Relaxed surfaces of CsO6Ba6 (Fmmm)

Miller indices refer to the conventional cell with roughly a = 5.5 Å, b = 30.4 Å, c = 16.4 Å. A slab's termination, or an adsorbate's site, needn't be the most stable one. Unless it was free, the lattice is the bulk crystal's, which may come from another functional.

A (100) slab (48 Ba, 8 Cs and 48 O atoms), relaxed in r2SCAN+rVV10:
104
Lattice="16.4057 0 0 8.2029 14.9429 0 0 0 24.5633" pbc="T T F"
Cs 5.604 0 7.414
Cs 10.802 0 7.414
Ba 16.406 6.153 8.142
Ba 8.203 8.79 8.142
Ba 2.669 3.463 8.211
Ba 13.737 3.463 8.211
Ba 5.454 6.068 8.156
Ba 10.951 6.068 8.156
Ba 13.657 8.875 8.156
Ba 19.154 8.875 8.156
Ba 10.871 11.48 8.211
Ba 21.94 11.48 8.211
Ba 8.203 3.453 8.259
O 8.203 5.983 8.325
O 13.668 6.008 8.343
O 19.143 6.008 8.343
O 5.465 8.935 8.343
O 10.941 8.935 8.343
O 16.406 8.96 8.325
Ba 16.406 11.49 8.259
O 5.45 3.509 8.389
O 10.956 3.509 8.389
O 13.653 11.434 8.389
O 19.159 11.434 8.389
O 16.406 3.68 8.456
O 8.203 11.263 8.456
Cs 2.331 0 10.701
Cs 14.075 0 10.701
O 2.726 3.368 10.754
O 13.68 3.368 10.754
O 8.203 3.593 10.779
O 5.446 6.012 10.797
O 10.96 6.012 10.797
O 16.406 6.014 10.813
O 8.203 8.929 10.813
O 13.648 8.931 10.797
O 19.163 8.931 10.797
O 16.406 11.35 10.779
O 10.929 11.575 10.754
O 21.883 11.575 10.754
Ba 5.484 3.297 10.877
Ba 10.922 3.297 10.877
Ba 16.406 3.414 10.945
Ba 8.203 6.144 10.914
Ba 13.661 6.082 10.927
Ba 19.15 6.082 10.927
Ba 16.406 8.799 10.914
Ba 5.459 8.861 10.927
Ba 10.947 8.861 10.927
Ba 8.203 11.529 10.945
Ba 13.687 11.646 10.877
Ba 19.124 11.646 10.877
Ba 8.203 3.414 13.619
Ba 5.459 6.082 13.637
Ba 10.947 6.082 13.637
Ba 16.406 6.144 13.65
Ba 8.203 8.799 13.65
Ba 13.661 8.861 13.637
Ba 19.15 8.861 13.637
Ba 16.406 11.529 13.619
Ba 2.719 3.297 13.686
Ba 13.687 3.297 13.686
O 8.203 6.014 13.75
O 16.406 8.929 13.75
Ba 10.922 11.646 13.686
Ba 21.89 11.646 13.686
O 5.477 3.368 13.809
O 10.929 3.368 13.809
O 16.406 3.593 13.785
O 13.648 6.012 13.767
O 19.163 6.012 13.767
O 5.446 8.931 13.767
O 10.96 8.931 13.767
O 8.203 11.35 13.785
O 13.68 11.575 13.809
O 19.132 11.575 13.809
Cs 5.872 0 13.862
Cs 10.534 0 13.862
O 8.203 3.68 16.107
O 16.406 11.263 16.107
O 2.753 3.509 16.175
O 13.653 3.509 16.175
O 5.465 6.008 16.22
O 10.941 6.008 16.22
O 16.406 5.983 16.239
O 13.668 8.935 16.22
O 19.143 8.935 16.22
O 8.203 8.96 16.239
O 10.956 11.434 16.175
O 21.855 11.434 16.175
Ba 16.406 3.453 16.305
Ba 8.203 11.49 16.305
Ba 5.534 3.463 16.352
Ba 10.871 3.463 16.352
Ba 13.657 6.068 16.408
Ba 19.154 6.068 16.408
Ba 8.203 6.153 16.421
Ba 16.406 8.79 16.421
Ba 5.454 8.875 16.408
Ba 10.951 8.875 16.408
Ba 13.737 11.48 16.352
Ba 19.074 11.48 16.352
Cs 2.599 0 17.149
Cs 13.807 0 17.149

A (111) slab (36 Ba, 6 Cs and 36 O atoms), relaxed in r2SCAN+rVV10 with the first 30 atoms held:
78
Lattice="8.6445 0 0 0.8607 15.1655 0 0 0 31.3225" pbc="T T F"
O 3.468 2.166 12.84
Ba 0.882 7.728 12.931
Ba 3.459 4.786 13.291
O 0.873 10.349 13.382
Ba 6.062 1.979 13.683
O 3.451 7.665 13.787
Cs 9.157 13.713 13.843
O 6.062 4.513 14.122
Ba 3.504 10.29 14.26
O 8.657 1.871 14.54
Ba 6.062 7.366 14.616
Ba 8.666 4.491 14.997
O 6.062 9.842 15.045
Ba 2.644 1.632 15.387
O 8.673 7.368 15.498
O 2.591 4.263 15.825
Ba 8.62 10 15.936
O 5.202 1.789 16.277
Ba 2.598 7.14 16.326
Ba 5.202 4.265 16.706
O 2.607 9.76 16.782
Ba 7.759 1.341 17.063
O 5.202 7.118 17.2
O 7.812 3.967 17.536
Cs 2.968 13.083 17.48
Ba 5.202 9.653 17.639
O 1.746 1.282 17.941
Ba 7.805 6.845 18.032
Ba 1.737 3.903 18.392
O 7.796 9.466 18.483
Cs 2.037 13.701 7.476
Ba 5.417 5.8 8.182
Ba 7.998 2.703 8.841
O 5.45 8.081 8.827
Ba 5.274 10.703 8.985
O 7.68 5.213 9.079
O 3.217 12.088 9.127
Ba 7.96 8.219 9.478
O 1.642 2.844 9.751
Ba 1.69 5.399 9.899
O 7.674 10.566 10.073
Ba 4.19 2.473 10.346
O 4.327 5.027 10.439
O 1.719 8.062 10.52
Ba 1.713 10.784 10.686
O 6.909 2.589 11.117
Ba 4.286 7.945 11.181
Cs 4.478 13.526 11.185
Ba 6.911 5.13 11.603
O 4.396 10.462 11.614
O 6.981 7.843 12.034
Ba 0.856 2.15 12.077
O 0.937 4.849 12.385
Ba 6.917 10.475 12.495
Ba 4.347 1.157 18.827
O 1.682 6.782 18.937
Ba 1.763 9.482 19.245
O 4.282 3.788 19.289
O 6.868 1.17 19.709
Ba 4.353 6.501 19.719
Ba 6.978 3.686 20.141
Cs 7.647 13.271 20.138
O 4.355 9.042 20.206
Ba 0.907 0.847 20.637
O 0.901 3.57 20.803
O 6.937 6.605 20.884
Ba 7.073 9.159 20.976
O 3.59 1.065 21.249
Ba 0.93 6.233 21.424
O 0.977 8.788 21.571
Ba 3.304 3.412 21.844
O 3.583 6.418 22.244
O 8.907 14.709 22.195
Ba 5.99 0.928 22.337
O 5.813 3.551 22.496
Ba 3.265 8.928 22.481
Ba 5.846 5.831 23.141
Cs 1.443 13.096 23.847

A (111) slab (48 Ba, 8 Cs and 48 O atoms), relaxed in r2SCAN+rVV10 with the first 30 atoms held:
104
Lattice="8.6445 0 0 0.8607 15.1655 0 0 0 36.4234" pbc="T T F"
Ba 2.644 1.632 15.387
O 8.673 7.368 15.498
O 2.591 4.263 15.825
Ba 8.62 10 15.936
O 5.202 1.789 16.277
Ba 2.598 7.14 16.326
Ba 5.202 4.265 16.706
O 2.607 9.76 16.782
Ba 7.759 1.341 17.063
O 5.202 7.118 17.2
O 7.812 3.967 17.536
Cs 2.968 13.083 17.48
Ba 5.202 9.653 17.639
O 1.746 1.282 17.941
Ba 7.805 6.845 18.032
Ba 1.737 3.903 18.392
O 7.796 9.466 18.483
Ba 4.341 1.095 18.784
O 1.73 6.781 18.888
Cs 7.435 12.83 18.944
O 4.341 3.629 19.223
Ba 1.783 9.406 19.36
O 6.935 0.988 19.641
Ba 4.341 6.483 19.717
Ba 6.944 3.607 20.098
O 4.341 8.959 20.146
Ba 0.922 0.748 20.488
O 6.952 6.485 20.599
O 0.869 3.379 20.925
Ba 6.899 9.116 21.037
Cs 2.143 13.695 7.385
Ba 5.431 5.788 8.15
O 5.467 8.078 8.814
Ba 7.991 2.671 8.87
Ba 5.312 10.679 8.95
O 7.669 5.198 9.09
O 3.246 12.049 9.069
Ba 7.969 8.18 9.493
O 1.618 2.84 9.791
Ba 1.659 5.39 9.925
O 7.699 10.546 10.089
Ba 4.167 2.509 10.338
O 4.324 5.06 10.371
O 1.732 8.074 10.541
Ba 1.741 10.763 10.626
O 6.935 2.56 11.145
Ba 4.287 7.894 11.145
Cs 4.497 13.522 11.108
Ba 6.879 5.098 11.628
O 4.42 10.428 11.579
O 7.008 7.844 12.024
Ba 0.839 2.176 12.137
O 0.892 4.903 12.393
Ba 6.9 10.428 12.471
O 3.488 2.307 12.777
Ba 0.886 7.77 12.961
Ba 3.425 4.837 13.34
O 0.938 10.466 13.399
Cs 9.087 13.398 13.583
Ba 6.014 1.912 13.701
O 3.497 7.603 13.81
O 6.012 4.469 14.116
Ba 3.527 10.274 14.182
O 8.636 1.975 14.625
Ba 6.064 7.367 14.613
Ba 8.624 4.528 15.017
O 6.07 9.805 15.1
O 3.472 0.943 21.324
Ba 0.918 6.22 21.406
Ba 3.478 3.381 21.811
O 0.906 8.773 21.798
Ba 6.015 0.473 22.242
O 3.531 6.279 22.307
O 6.045 3.145 22.614
Ba 3.529 8.836 22.722
Cs 1.316 12.515 22.841
O 8.604 0.282 23.025
Ba 6.117 5.911 23.083
Ba 8.656 2.978 23.463
O 6.055 8.441 23.646
Ba 2.643 0.319 23.952
O 8.65 5.844 24.031
Ba 8.704 8.572 24.287
O 2.534 2.904 24.4
O 5.122 0.319 24.844
Ba 2.664 5.649 24.795
Ba 5.255 2.854 25.279
O 2.608 8.188 25.279
Cs 5.906 12.391 25.315
Ba 8.662 15.15 25.797
O 7.811 2.673 25.883
O 5.218 5.687 26.052
Ba 5.375 8.239 26.086
O 1.843 0.202 26.334
Ba 7.884 5.358 26.498
O 7.925 7.908 26.632
Ba 1.574 2.567 26.93
O 1.874 5.55 27.333
O 7.157 13.864 27.354
Ba 4.23 0.069 27.473
O 4.075 2.669 27.609
Ba 1.551 8.076 27.553
Ba 4.111 4.959 28.273
Cs 8.26 12.219 29.039

A (013) slab (60 Ba, 10 Cs and 60 O atoms), relaxed in r2SCAN+rVV10 with the first 52 atoms held:
130
Lattice="5.4555 0 0 0 45.5731 0 0 0 31.4052" pbc="T T F"
Cs 2.728 31.927 13.387
O 2.728 13.329 13.624
Ba 0 13.413 13.569
O 2.728 28.52 13.624
Ba 0 28.618 13.645
Ba 0 43.751 13.616
O 2.728 43.5 13.663
Ba 2.728 10.715 14.112
O 0 10.799 14.104
Ba 2.728 25.903 14.093
O 0 25.983 14.07
Ba 2.728 41.028 14.115
O 0 41.221 14.079
O 2.728 7.844 14.645
Ba 0 7.924 14.622
O 2.728 23.029 14.611
Ba 0 23.112 14.604
O 2.728 38.179 14.636
Ba 0 38.373 14.601
Ba 2.728 5.21 15.07
O 0 5.307 15.092
Ba 2.728 20.415 15.146
O 0 20.498 15.092
Ba 2.728 35.649 15.099
O 0 35.901 15.053
Cs 0 1.9 15.329
Cs 0 17.228 16.076
O 0 13.822 16.313
Ba 2.728 13.919 16.335
Ba 2.728 29.052 16.306
O 0 44.204 16.313
Ba 2.728 44.287 16.259
O 0 28.801 16.352
Ba 0 11.204 16.783
O 2.728 11.285 16.76
Ba 0 26.329 16.804
O 2.728 26.522 16.769
Ba 0 41.59 16.801
O 2.728 41.673 16.794
O 0 8.33 17.301
Ba 2.728 8.413 17.294
O 0 23.48 17.326
Ba 2.728 23.674 17.29
O 0 38.718 17.335
Ba 2.728 38.798 17.312
O 2.728 21.202 17.743
Ba 0 5.716 17.836
O 2.728 5.799 17.781
Ba 0 20.95 17.789
Ba 0 36.084 17.76
O 2.728 36.181 17.781
Cs 2.728 32.774 18.018
Ba 0 42.524 8.236
O 2.728 42.363 8.515
Ba 2.728 39.908 8.7
Cs 0 31.973 8.804
O 0 40.076 8.846
Ba 0 37.246 9.201
O 2.728 37.161 9.428
Ba 2.728 34.692 9.849
O 0 34.766 9.889
Cs 0 0.66 9.983
O 0 43.21 10.722
Ba 2.728 43.183 10.895
Ba 2.728 12.832 11.039
Ba 2.728 28.036 11.026
O 0 12.618 11.176
O 0 27.812 11.236
Ba 0 10.18 11.409
Ba 0 25.378 11.399
Ba 0 40.514 11.407
O 2.728 40.515 11.356
O 2.728 10.383 11.519
O 2.728 25.486 11.542
Cs 2.728 17.365 11.56
O 0 37.722 11.815
Ba 2.728 7.527 11.908
Ba 2.728 22.662 11.894
Ba 2.728 37.819 11.939
O 0 7.366 12.06
O 0 22.524 12.095
Ba 0 4.917 12.42
O 2.728 35.096 12.391
Ba 0 20.078 12.497
O 2.728 20.156 12.545
Ba 0 35.088 12.473
O 2.728 5.166 12.563
O 2.728 13.966 18.851
Ba 0 29.592 18.931
Ba 0 14.217 18.978
O 2.728 29.583 19.01
Cs 2.728 2.477 19.103
Ba 0 44.784 19.058
O 2.728 44.863 19.161
O 0 11.756 19.351
Ba 2.728 11.62 19.501
Ba 2.728 26.855 19.46
Ba 2.728 42.06 19.49
O 0 42.166 19.496
O 0 26.958 19.593
O 2.728 8.758 19.901
Ba 0 8.976 19.978
Ba 0 24.167 19.995
Ba 0 39.332 19.966
O 2.728 39.353 20.003
O 2.728 24.166 20.051
O 0 6.52 20.226
Ba 2.728 6.356 20.411
Ba 2.728 21.495 20.499
Ba 2.728 36.521 20.508
O 0 36.799 20.495
O 0 21.463 20.67
Cs 0 18.452 21.415
O 0 29.896 21.533
Ba 2.728 29.964 21.548
O 0 44.861 21.572
Ba 2.728 45.087 21.75
O 2.728 27.505 21.975
O 2.728 42.627 22.041
Ba 0 27.415 22.209
Ba 0 42.475 22.215
O 0 24.592 22.561
O 0 39.66 22.575
Ba 2.728 24.761 22.707
Cs 0 32.532 22.725
Ba 2.728 39.826 22.675
O 2.728 22.306 22.886
O 2.728 37.376 22.854
Ba 0 37.196 23.043
Ba 0 22.146 23.162

A (001) slab (24 Ba, 4 Cs and 24 O atoms), relaxed in r2SCAN+rVV10:
52
Lattice="5.4555 0 0 -2.7278 14.9429 0 0 0 30.0859" pbc="T T F"
Cs 2.728 0 7.625
Ba 2.728 6.078 8.16
Ba 0 8.865 8.16
Ba 0 3.446 8.319
O 0 6.002 8.35
O 2.728 8.94 8.35
Ba 2.728 11.497 8.319
O 2.728 3.519 8.4
O 0 11.424 8.4
O 2.728 5.969 10.831
O 0 8.974 10.831
Ba 2.728 3.347 10.916
O 0 3.584 10.88
O 2.728 11.359 10.88
Ba 0 11.596 10.916
Ba 0 6.149 10.952
Ba 2.728 8.794 10.952
Cs 2.728 0 13.124
Ba 0 3.312 13.65
O 2.728 3.401 13.731
O 0 5.963 13.75
Ba 2.728 6.046 13.676
Ba 0 8.897 13.676
O 2.728 8.98 13.75
O 0 11.542 13.731
Ba 2.728 11.631 13.65
O 2.728 5.963 16.336
O 0 8.98 16.336
Ba 2.728 3.312 16.435
O 0 3.401 16.355
Ba 0 6.046 16.41
Ba 2.728 8.897 16.41
O 2.728 11.542 16.355
Ba 0 11.631 16.435
Cs 0 0 16.962
Ba 2.728 6.149 19.134
Ba 0 8.794 19.134
Ba 0 3.347 19.17
O 2.728 3.584 19.206
O 0 11.359 19.206
Ba 2.728 11.596 19.17
O 0 5.969 19.255
O 2.728 8.974 19.255
O 0 3.519 21.686
O 2.728 6.002 21.736
O 0 8.94 21.736
O 2.728 11.424 21.686
Ba 2.728 3.446 21.766
Ba 0 11.497 21.766
Ba 0 6.078 21.926
Ba 2.728 8.865 21.926
Cs 0 0 22.46

A (012) slab (36 Ba, 6 Cs and 36 O atoms), relaxed in r2SCAN+rVV10 with the first 34 atoms held:
78
Lattice="5.4555 0 0 -2.7278 30.9912 0 0 0 29.2088" pbc="T T F"
Ba 0 14.111 12.145
O 2.728 14.032 12.207
O 2.728 23.781 12.349
Ba 0 23.863 12.334
Ba 2.728 11.47 12.92
O 0 11.553 12.905
O 0 21.301 13.047
Ba 2.728 21.223 13.109
Ba 2.728 29.929 13.514
O 0 29.682 13.582
Ba 0 8.734 13.671
O 2.728 8.656 13.7
Ba 0 27.259 14.247
O 2.728 27.448 14.195
Cs 0 18.129 14.312
Ba 2.728 6.069 14.352
O 0 6.167 14.365
O 0 14.756 14.843
Cs 0 2.794 14.897
Ba 2.728 14.855 14.856
O 0 24.466 15.014
Ba 2.728 24.656 14.962
Ba 0 12.189 15.538
O 2.728 12.267 15.509
O 2.728 22.233 15.627
Ba 0 21.986 15.694
Ba 0 30.692 16.1
O 2.728 30.614 16.162
O 0 9.371 16.304
Ba 2.728 9.453 16.289
O 0 28.134 16.86
Ba 2.728 28.052 16.875
O 2.728 6.891 17.002
Ba 0 6.813 17.064
Ba 2.728 28.264 8.277
O 0 28.13 8.554
Ba 0 25.711 8.952
O 2.728 25.86 9.094
Cs 0 1.127 9.685
Ba 2.728 13.307 9.671
Ba 2.728 23.101 9.666
O 0 13.115 9.827
Cs 2.728 17.803 9.846
O 0 23.009 9.885
Ba 0 10.702 10.276
O 2.728 10.919 10.361
Ba 0 20.607 10.524
O 2.728 20.694 10.56
O 2.728 29.149 10.693
Ba 0 29.154 10.864
Ba 2.728 8.103 11.003
O 0 7.96 11.161
O 0 26.536 11.537
Ba 2.728 26.528 11.612
Ba 0 5.552 11.739
O 2.728 5.807 11.85
O 2.728 15.117 17.359
Ba 0 15.372 17.47
Ba 0 25.387 17.597
O 2.728 25.378 17.672
O 0 12.963 18.048
Ba 2.728 12.821 18.206
Ba 2.728 22.761 18.345
O 0 22.766 18.516
O 2.728 0.229 18.648
Ba 0 0.316 18.685
O 2.728 10.004 18.848
Ba 0 10.222 18.933
O 2.728 28.906 19.324
Cs 2.728 3.121 19.363
O 0 7.808 19.381
Ba 2.728 7.617 19.538
Cs 0 19.796 19.524
Ba 0 28.814 19.543
O 0 26.055 20.115
Ba 2.728 26.204 20.257
O 2.728 23.784 20.655
Ba 0 23.651 20.932

A (023) slab (60 Ba, 10 Cs and 60 O atoms), relaxed in r2SCAN+rVV10 with the first 52 atoms held:
130
Lattice="5.4555 0 0 -2.7278 47.7365 0 0 0 29.5895" pbc="T T F"
Cs 0 18.862 12.584
Ba 0 9.446 12.723
Ba 2.728 25.42 12.691
O 2.728 41.183 12.727
Ba 0 41.264 12.706
O 2.728 9.371 12.759
O 0 25.235 12.758
Ba 0 31.529 13.325
O 0 15.544 13.393
Ba 2.728 15.644 13.398
O 2.728 31.457 13.393
Ba 2.728 47.407 13.379
O 0 47.166 13.467
Ba 2.728 6.846 13.624
O 0 6.946 13.629
Ba 0 22.82 13.642
O 2.728 23.06 13.554
O 0 38.77 13.628
Ba 2.728 38.697 13.696
Ba 0 13.044 14.298
O 2.728 13.119 14.262
O 0 29.043 14.295
Ba 2.728 28.963 14.316
Ba 0 44.807 14.331
O 2.728 44.991 14.263
Cs 0 3.628 14.438
Cs 0 35.714 15.152
O 0 10.298 15.295
Ba 2.728 10.379 15.273
O 2.728 26.222 15.327
Ba 0 26.298 15.291
O 0 42.087 15.326
Ba 2.728 42.272 15.259
Ba 2.728 0.645 15.893
Ba 0 16.522 15.947
O 0 0.572 15.961
O 2.728 16.282 16.035
O 0 32.396 15.961
Ba 2.728 32.496 15.966
O 2.728 39.912 16.122
O 2.728 7.885 16.196
Ba 2.728 23.698 16.191
O 0 23.797 16.196
Ba 0 39.672 16.21
Ba 0 7.813 16.264
O 0 14.107 16.831
O 2.728 29.971 16.83
Ba 2.728 13.922 16.899
Ba 0 29.896 16.866
Ba 2.728 45.814 16.884
O 0 45.895 16.862
Cs 0 20.48 17.006
Ba 2.728 13.437 8.243
Ba 2.728 45.31 8.295
Ba 0 29.514 8.387
O 0 13.394 8.517
O 2.728 29.372 8.56
O 0 45.203 8.584
Cs 2.728 17.196 8.845
Ba 0 11.005 9.188
Ba 2.728 26.996 9.182
Ba 0 42.824 9.181
Cs 0 1.519 9.349
O 2.728 11.204 9.283
O 0 27.108 9.313
O 2.728 42.986 9.31
Ba 2.728 8.504 10.084
Ba 0 24.397 10.116
Ba 2.728 40.283 10.107
O 0 8.422 10.294
O 2.728 24.31 10.31
O 0 40.209 10.337
O 2.728 14.566 10.555
Cs 2.728 35.069 10.576
O 2.728 46.393 10.63
Ba 0 14.585 10.74
O 0 30.332 10.795
Ba 2.728 30.571 10.797
Ba 0 46.413 10.801
Ba 0 6.061 11.091
Ba 2.728 21.967 11.149
O 2.728 6.331 11.17
Ba 0 37.869 11.177
O 2.728 37.966 11.193
O 0 22.084 11.254
O 0 12.09 11.665
O 2.728 28.057 11.679
O 0 43.862 11.688
Ba 2.728 12.042 11.769
Ba 0 27.946 11.794
Ba 2.728 43.859 11.765
Ba 0 11.396 17.796
Ba 2.728 27.3 17.82
Ba 0 43.22 17.825
O 2.728 11.285 17.911
O 0 27.252 17.925
O 2.728 43.217 17.901
O 0 17.258 18.335
O 2.728 1.375 18.397
Ba 0 1.472 18.412
Ba 2.728 17.375 18.441
O 2.728 33.011 18.42
Ba 0 33.281 18.498
Ba 2.728 8.771 18.792
O 0 9.01 18.794
Ba 0 24.757 18.85
Ba 2.728 40.665 18.788
Cs 2.728 4.273 19.014
O 2.728 24.776 19.034
O 0 40.685 18.959
O 2.728 15.032 19.28
O 0 30.92 19.296
O 2.728 46.869 19.253
Ba 0 14.945 19.474
Ba 2.728 30.838 19.506
Ba 0 46.795 19.483
Cs 0 37.823 20.24
O 0 12.234 20.277
O 2.728 28.138 20.306
O 0 44.092 20.28
Ba 2.728 12.346 20.407
Ba 0 28.337 20.401
Ba 2.728 44.255 20.408
Cs 2.728 22.146 20.745
O 2.728 9.97 21.029
O 2.728 41.875 21.006
O 0 25.948 21.073
Ba 0 9.828 21.202
Ba 2.728 25.905 21.347
Ba 0 41.769 21.294

A (012) slab (36 Ba, 6 Cs and 36 O atoms), relaxed in r2SCAN+rVV10 with the first 30 atoms held:
78
Lattice="5.4555 0 0 -2.7278 30.9912 0 0 0 27.7676" pbc="T T F"
Cs 2.728 3.719 11.614
Ba 2.728 22.65 11.654
O 2.728 0.346 12.145
Ba 0 0.445 12.158
Cs 0 19.375 12.199
O 2.728 10.056 12.316
Ba 0 10.246 12.263
Ba 0 28.77 12.84
O 2.728 28.849 12.81
O 0 7.823 12.929
Ba 2.728 7.576 12.996
Ba 2.728 16.282 13.402
O 0 16.204 13.464
O 0 25.952 13.606
Ba 2.728 26.034 13.591
Ba 0 13.642 14.177
O 2.728 13.724 14.162
O 2.728 23.472 14.304
Ba 0 23.394 14.365
O 0 0.862 14.839
Ba 2.728 1.109 14.771
Ba 2.728 10.905 14.928
O 0 10.827 14.957
Ba 2.728 29.43 15.504
O 0 29.62 15.452
Ba 0 8.24 15.609
O 2.728 8.339 15.622
Cs 2.728 20.3 15.569
Ba 0 17.026 16.113
Cs 2.728 4.965 16.154
Cs 0 1.36 7.36
Ba 2.728 14.658 8.318
Ba 2.728 24.502 8.287
O 0 14.487 8.469
O 0 24.26 8.564
Ba 0 12.069 8.898
O 2.728 12.2 9.041
Ba 0 21.945 9.094
O 2.728 22.321 9.151
Ba 2.728 9.417 9.62
Ba 0 30.633 9.642
O 2.728 30.585 9.678
O 0 9.334 9.798
Ba 2.728 28.079 10.213
O 0 28.24 10.331
Ba 0 6.915 10.454
O 2.728 7.029 10.557
O 2.728 15.282 10.802
Ba 0 15.499 10.773
O 2.728 25.334 10.818
Ba 0 25.381 10.846
O 0 12.964 11.506
Ba 2.728 12.815 11.594
O 0 22.599 11.645
O 2.728 17.077 16.123
Ba 0 26.861 16.174
O 2.728 26.712 16.262
O 0 14.342 16.949
Ba 2.728 14.295 16.922
Ba 2.728 24.177 16.995
O 0 24.394 16.966
O 2.728 1.656 17.211
Ba 0 1.769 17.314
O 2.728 11.436 17.436
Ba 0 11.597 17.555
O 2.728 30.342 17.97
Ba 2.728 9.043 18.126
O 0 9.091 18.09
Ba 0 30.259 18.147
O 0 17.355 18.617
Ba 2.728 17.73 18.674
O 0 27.475 18.726
Ba 2.728 27.607 18.87
O 2.728 15.416 19.203
O 2.728 25.189 19.299
Ba 0 25.018 19.449
Ba 0 15.174 19.481
Cs 0 7.325 20.408
